Relaxed surfaces of SiCo3N4 (Pmn21)

Miller indices refer to the conventional cell with roughly a = 6.1 Å, b = 5.2 Å, c = 5.0 Å. A slab's termination, or an adsorbate's site, needn't be the most stable one. Unless it was free, the lattice is the bulk crystal's, which may come from another functional.

A (010) slab (18 Co, 24 N and 6 Si atoms), relaxed in r2SCAN:
48
Lattice="5.0373 0 0 0 6.1149 0 0 0 28.2103" pbc="T T F"
N 2.246 1.526 7.169
N 2.259 4.339 7.235
Co 4.047 1.273 7.376
Co 4.05 4.528 7.388
Co 1.862 5.977 7.842
N 4.894 2.89 7.909
Si 1.606 2.908 7.953
N 4.97 5.973 8.167
N 2.185 2.911 9.627
Co 4.164 2.912 9.768
N 2.543 5.972 9.765
Si 4.306 5.97 9.817
N 4.853 1.288 10.629
Co 1.72 4.447 10.628
N 4.849 4.537 10.628
Co 1.765 1.353 10.661
Co 4.283 1.435 12.435
N 2.33 1.527 12.476
N 2.323 4.362 12.47
Co 4.235 4.476 12.459
Si 1.745 2.944 13.297
N 5.026 2.937 13.307
Co 1.737 6.009 13.31
N 4.814 5.986 13.452
N 2.295 2.947 14.952
Co 4.255 2.924 15.095
N 2.507 5.996 15.097
Si 4.263 5.988 15.107
N 4.848 1.29 15.929
Co 1.716 4.457 15.946
N 4.841 4.57 15.935
Co 1.764 1.382 15.969
Co 4.282 1.464 17.744
N 2.333 1.529 17.776
N 2.329 4.396 17.776
Co 4.237 4.485 17.777
N 0.022 2.961 18.64
Si 1.785 2.963 18.588
Co 1.644 6.021 18.636
N 4.701 6.021 18.778
N 2.449 2.96 20.238
N 2.373 6.042 20.495
Si 4.123 6.024 20.451
Co 4.379 2.955 20.562
Co 1.526 1.544 21.028
Co 1.529 4.404 21.017
N 4.762 1.291 21.236
N 4.775 4.594 21.17

A (110) slab (18 Co, 24 N and 6 Si atoms), relaxed in r2SCAN:
48
Lattice="5.0373 0 0 0 8.129 0 0 0 25.3724" pbc="T T F"
N 0.681 7.65 7.135
Co 2.455 7.43 7.214
N 3.17 5.792 7.501
Co 4.965 6.041 7.587
N 0.673 2.208 8.132
Si 0.041 0.61 8.319
N 3.329 0.64 8.256
Co 2.441 2.245 8.371
N 0.795 5.193 9.025
Si 2.547 5.226 9.008
Co 0.064 3.492 9.311
N 3.169 3.633 9.321
N 0.55 0.049 9.905
Co 2.484 8.094 10.008
N 3.064 6.301 10.288
Co 5.022 6.384 10.351
Co 2.519 2.931 11.038
N 0.549 2.992 11.133
Co 5.02 1.199 11.335
N 3.104 1.123 11.445
N 0.574 5.693 12.059
Co 2.529 5.79 12.076
N 3.281 4.086 12.379
Si 5.036 4.083 12.378
N 0.762 0.595 12.995
Si 2.518 0.598 12.996
Co 0.011 7.02 13.297
N 3.093 7.117 13.315
N 0.585 3.558 13.929
Co 2.501 3.482 14.038
N 3.067 1.689 14.241
Co 0.001 1.75 14.336
Co 2.504 6.425 15.023
N 0.545 6.509 15.085
Co 5.002 4.716 15.366
N 3.069 4.632 15.469
N 0.65 1.048 16.053
Co 2.582 1.189 16.063
N 3.314 7.617 16.349
Si 0.028 7.584 16.366
Co 4.96 2.435 17.003
N 0.811 4.041 17.118
Si 2.559 4.071 17.055
N 3.192 2.473 17.242
Co 2.446 6.769 17.786
N 0.651 7.019 17.872
N 3.2 5.16 18.239
Co 4.974 5.381 18.16

A (001) slab (18 Co, 24 N and 6 Si atoms), relaxed in r2SCAN with the first 16 atoms held:
48
Lattice="5.3075 0 0 -0.0489 6.1147 0 0 0 27.4004" pbc="T T F"
Co 3.534 1.516 12.047
Si 0.884 0.016 12.072
Co 0.863 3.085 12.063
Co 3.483 4.542 12.097
N 4.537 0.009 12.621
N 1.7 1.439 12.653
N 1.677 4.725 12.658
N 4.391 3.058 12.834
Co 1.749 1.541 14.566
Si 4.399 3.041 14.59
Co 1.751 4.63 14.616
Co 4.371 6.087 14.582
N 0.746 3.049 15.139
N 3.583 1.618 15.171
N 3.557 4.447 15.177
N 0.892 0 15.353
Co 3.357 1.72 7.2
Co 0.962 3.104 7.22
Co 3.318 4.416 7.221
N 4.257 0.011 7.333
Si 0.613 0.031 7.377
N 1.545 1.398 7.447
N 1.541 4.806 7.408
N 4.455 3.092 7.804
Co 1.766 1.529 9.524
Co 1.755 4.628 9.537
Co 4.38 6.078 9.54
Si 4.43 3.046 9.586
N 3.606 1.619 10.115
N 0.772 3.054 10.11
N 3.565 4.447 10.132
N 0.895 0.002 10.304
Si 0.872 0.013 17.103
Co 3.536 1.528 17.099
Co 0.891 3.072 17.097
Co 3.487 4.542 17.139
N 4.528 0.006 17.652
N 1.698 1.423 17.675
N 1.679 4.719 17.65
N 4.424 3.055 17.783
Co 1.748 1.534 19.614
Si 4.398 3.056 19.576
Co 1.722 4.607 19.619
Co 4.404 6.089 19.66
N 3.582 1.61 19.994
N 0.787 3.067 19.974
N 3.542 4.512 19.984
N 0.844 6.083 20.039
